Relaxed surfaces of MgSnTeO6 (P-31c)

Miller indices refer to the conventional cell with roughly a = 5.2 Å, c = 8.8 Å. A slab's termination, or an adsorbate's site, needn't be the most stable one. Unless it was free, the lattice is the bulk crystal's, which may come from another functional.

A (0001) slab (8 Mg, 48 O, 8 Sn and 8 Te atoms), relaxed in r2SCAN:
72
Lattice="5.1979 0 0 0 9.0031 0 0 0 32.3452" pbc="T T F"
O 1.935 0.053 8.319
O 4.196 1.613 8.303
O 1.688 2.774 8.319
O 4.496 4.579 8.323
O 1.553 6.159 8.326
O 4.288 7.322 8.309
Mg 0.016 8.992 8.74
Te 5.196 5.966 9.349
Te 2.602 1.534 9.363
Sn 0.008 3.056 9.387
Sn 2.595 7.44 9.435
O 3.524 0.09 10.36
O 0.914 1.384 10.384
O 0.735 7.539 10.382
O 3.422 2.871 10.488
O 0.812 4.618 10.51
O 3.606 6.015 10.502
Mg 2.611 4.498 11.612
Mg 0 0.002 11.776
O 1.604 2.943 12.84
O 1.761 6.148 12.834
O 4.36 1.612 12.873
O 4.416 4.407 12.858
O 4.215 7.479 12.869
O 1.844 8.923 12.851
Sn 2.599 1.505 13.938
Te 0.003 3.001 13.918
Sn 0.003 5.997 13.905
Te 2.599 7.503 13.927
O 0.832 1.62 14.991
O 3.59 2.974 14.99
O 0.793 4.415 14.973
O 3.435 6.117 14.979
O 0.982 7.47 14.981
O 3.372 8.914 14.998
Mg 2.604 4.505 16.166
Mg 5.193 8.999 16.179
O 4.425 4.591 17.347
O 1.806 0.086 17.373
O 4.207 1.528 17.355
O 1.767 2.882 17.354
O 1.617 6.034 17.364
O 4.362 7.388 17.366
Te 2.596 1.501 18.428
Sn 0 2.996 18.407
Te 0 6.002 18.418
Sn 2.596 7.508 18.44
O 3.381 0.095 19.487
O 0.995 1.558 19.505
O 3.437 2.89 19.472
O 0.755 4.582 19.494
O 3.582 6.026 19.476
O 0.838 7.356 19.511
Mg 2.599 4.5 20.569
Mg 5.186 0.003 20.733
O 4.19 7.49 21.843
O 1.787 8.887 21.835
O 4.375 1.63 21.857
O 1.685 3.118 21.962
O 4.272 4.411 21.985
O 1.864 5.965 21.963
Sn 0.004 6.065 22.911
Sn 2.591 1.446 22.958
Te 5.195 2.967 22.983
Te 2.601 7.539 22.996
Mg 2.583 4.512 23.605
O 0.911 1.728 24.026
O 3.601 2.888 24.043
O 0.664 4.448 24.026
O 3.508 6.183 24.037
O 1.046 7.345 24.019
O 3.3 8.926 24.023

A (0001) slab (4 Mg, 24 O, 4 Sn and 4 Te atoms), relaxed in r2SCAN with the first 18 atoms held:
36
Lattice="5.1979 0 0 -2.599 4.5015 0 0 0 31.1567" pbc="T T F"
O 1.821 0.088 11.666
O 4.212 1.533 11.666
O 1.765 2.881 11.666
Te 2.599 1.501 12.731
Sn 0 3.001 12.731
O 3.377 0.088 13.796
O 0.986 1.533 13.796
O 3.433 2.881 13.796
Mg 0 0 14.984
O -0.834 1.62 16.173
O 1.613 2.969 16.173
O -0.778 4.414 16.173
Sn 2.599 1.501 17.237
Te 0 3.001 17.237
O 0.834 1.62 18.302
O -1.613 2.969 18.302
O 0.778 4.414 18.302
Mg 0 0 19.49
O -0.873 1.689 7.145
O 1.572 2.901 7.145
O -0.7 4.413 7.145
Sn 2.599 1.501 8.17
Te 0 3.001 8.191
O 0.821 1.606 9.298
O -1.618 2.987 9.298
O 0.798 4.409 9.298
Mg 0 0 10.378
O -0.764 1.368 20.919
O 1.796 3.156 20.919
O -1.032 4.479 20.919
Te 2.599 1.501 21.901
Sn 0 3.001 21.872
Mg 0 0 22.485
O 3.289 0.056 23.028
O 1.003 1.626 23.028
O 3.505 2.82 23.028
